Relaxed crystal structures

Ba3MgSi2O8 (P-3m1), relaxed in r2SCAN:
{"group": "P-3m1", "cell": {"a": 5.616, "c": 7.286}, "sites": [["Ba", "1a", 0, 0, 0], ["Ba", "2d", "1/3", "2/3", 0.3268], ["Mg", "1b", 0, 0, 0.5], ["Si", "2d", "1/3", "2/3", 0.7613], ["O", "2d", "1/3", "2/3", 0.981], ["O", "6i", 0.1756, 0.3512, 0.6768]]}

K3Mg2SbO6 (C2/m), relaxed in r2SCAN:
{"group": "C2/m", "cell": {"a": 5.454, "b": 9.455, "c": 6.325, "beta": 106.63}, "sites": [["Sb", "2a", 0, 0, 0], ["Mg", "4g", 0, 0.3336, 0], ["K", "2d", 0, 0.5, 0.5], ["K", "4h", 0, 0.1736, 0.5], ["O", "4i", 0.7456, 0, 0.1789], ["O", "8j", 0.2164, 0.1571, 0.1762]]}

K3CaMgSbO6 (C2), relaxed in r2SCAN:
{"group": "C2", "cell": {"a": 5.653, "b": 9.786, "c": 6.387, "beta": 107.18}, "sites": [["Sb", "2a", 0, 0, 0], ["Mg", "2a", 0, 0.3333, 0], ["Ca", "2a", 0, 0.6662, 0], ["K", "2b", 0, 0.5014, 0.5], ["K", "2b", 0, 0.1741, 0.5], ["K", "2b", 0, 0.8269, 0.5], ["O", "4c", 0.1968, 0.1558, 0.1806], ["O", "4c", 0.7603, 0.9903, 0.1829], ["O", "4c", 0.2263, 0.8541, 0.1807]]}

K3SrMgSbO6 (C2), relaxed in r2SCAN:
{"group": "C2", "cell": {"a": 5.783, "b": 10, "c": 6.439, "beta": 107.57}, "sites": [["Sb", "2a", 0, 0, 0], ["Mg", "2a", 0, 0.3332, 0], ["Sr", "2a", 0, 0.6662, 0], ["K", "2b", 0, 0.5024, 0.5], ["K", "2b", 0, 0.1739, 0.5], ["K", "2b", 0, 0.8279, 0.5], ["O", "4c", 0.1846, 0.1549, 0.1833], ["O", "4c", 0.7697, 0.9841, 0.1849], ["O", "4c", 0.2327, 0.8612, 0.1834]]}

K3NaMgTeO6 (C2), relaxed in r2SCAN:
{"group": "C2", "cell": {"a": 5.586, "b": 9.673, "c": 6.316, "beta": 107.01}, "sites": [["Te", "2a", 0, 0, 0], ["Mg", "2a", 0, 0.3338, 0], ["Na", "2a", 0, 0.6662, 0], ["K", "2b", 0, 0.5067, 0.5], ["K", "2b", 0, 0.1763, 0.5], ["K", "2b", 0, 0.8201, 0.5], ["O", "4c", 0.1885, 0.1521, 0.1787], ["O", "4c", 0.7718, 0.9876, 0.1844], ["O", "4c", 0.2254, 0.8607, 0.1804]]}

Rb3CaMgSbO6 (C2), relaxed in r2SCAN:
{"group": "C2", "cell": {"a": 5.726, "b": 9.918, "c": 6.678, "beta": 106.55}, "sites": [["Sb", "2a", 0, 0, 0], ["Mg", "2a", 0, 0.333, 0], ["Ca", "2a", 0, 0.6662, 0], ["Rb", "2b", 0, 0.5009, 0.5], ["Rb", "2b", 0, 0.1723, 0.5], ["Rb", "2b", 0, 0.8283, 0.5], ["O", "4c", 0.1932, 0.1546, 0.1703], ["O", "4c", 0.7585, 0.9907, 0.1736], ["O", "4c", 0.2216, 0.8548, 0.1704]]}

Rb3SbO4 (I-42m), relaxed in r2SCAN:
{"group": "I-42m", "cell": {"a": 6.961, "c": 7.569}, "sites": [["Sb", "2a", 0, 0, 0], ["Rb", "2b", 0, 0, 0.5], ["Rb", "4d", 0, 0.5, 0.25], ["O", "8i", 0.1574, 0.1574, 0.1429]]}

K3SbO4 (I-42m), relaxed in r2SCAN:
{"group": "I-42m", "cell": {"a": 6.673, "c": 7.263}, "sites": [["Sb", "2a", 0, 0, 0], ["K", "2b", 0, 0, 0.5], ["K", "4d", 0, 0.5, 0.25], ["O", "8i", 0.1639, 0.1639, 0.1491]]}

Rb3NaMgTeO6 (C2), relaxed in r2SCAN:
{"group": "C2", "cell": {"a": 5.676, "b": 9.851, "c": 6.615, "beta": 106.37}, "sites": [["Te", "2a", 0, 0, 0], ["Mg", "2a", 0, 0.3331, 0], ["Na", "2a", 0, 0.6662, 0], ["Rb", "2b", 0, 0.5042, 0.5], ["Rb", "2b", 0, 0.174, 0.5], ["Rb", "2b", 0, 0.8236, 0.5], ["O", "4c", 0.1837, 0.1503, 0.1689], ["O", "4c", 0.7714, 0.9875, 0.1754], ["O", "4c", 0.2209, 0.8623, 0.1699]]}
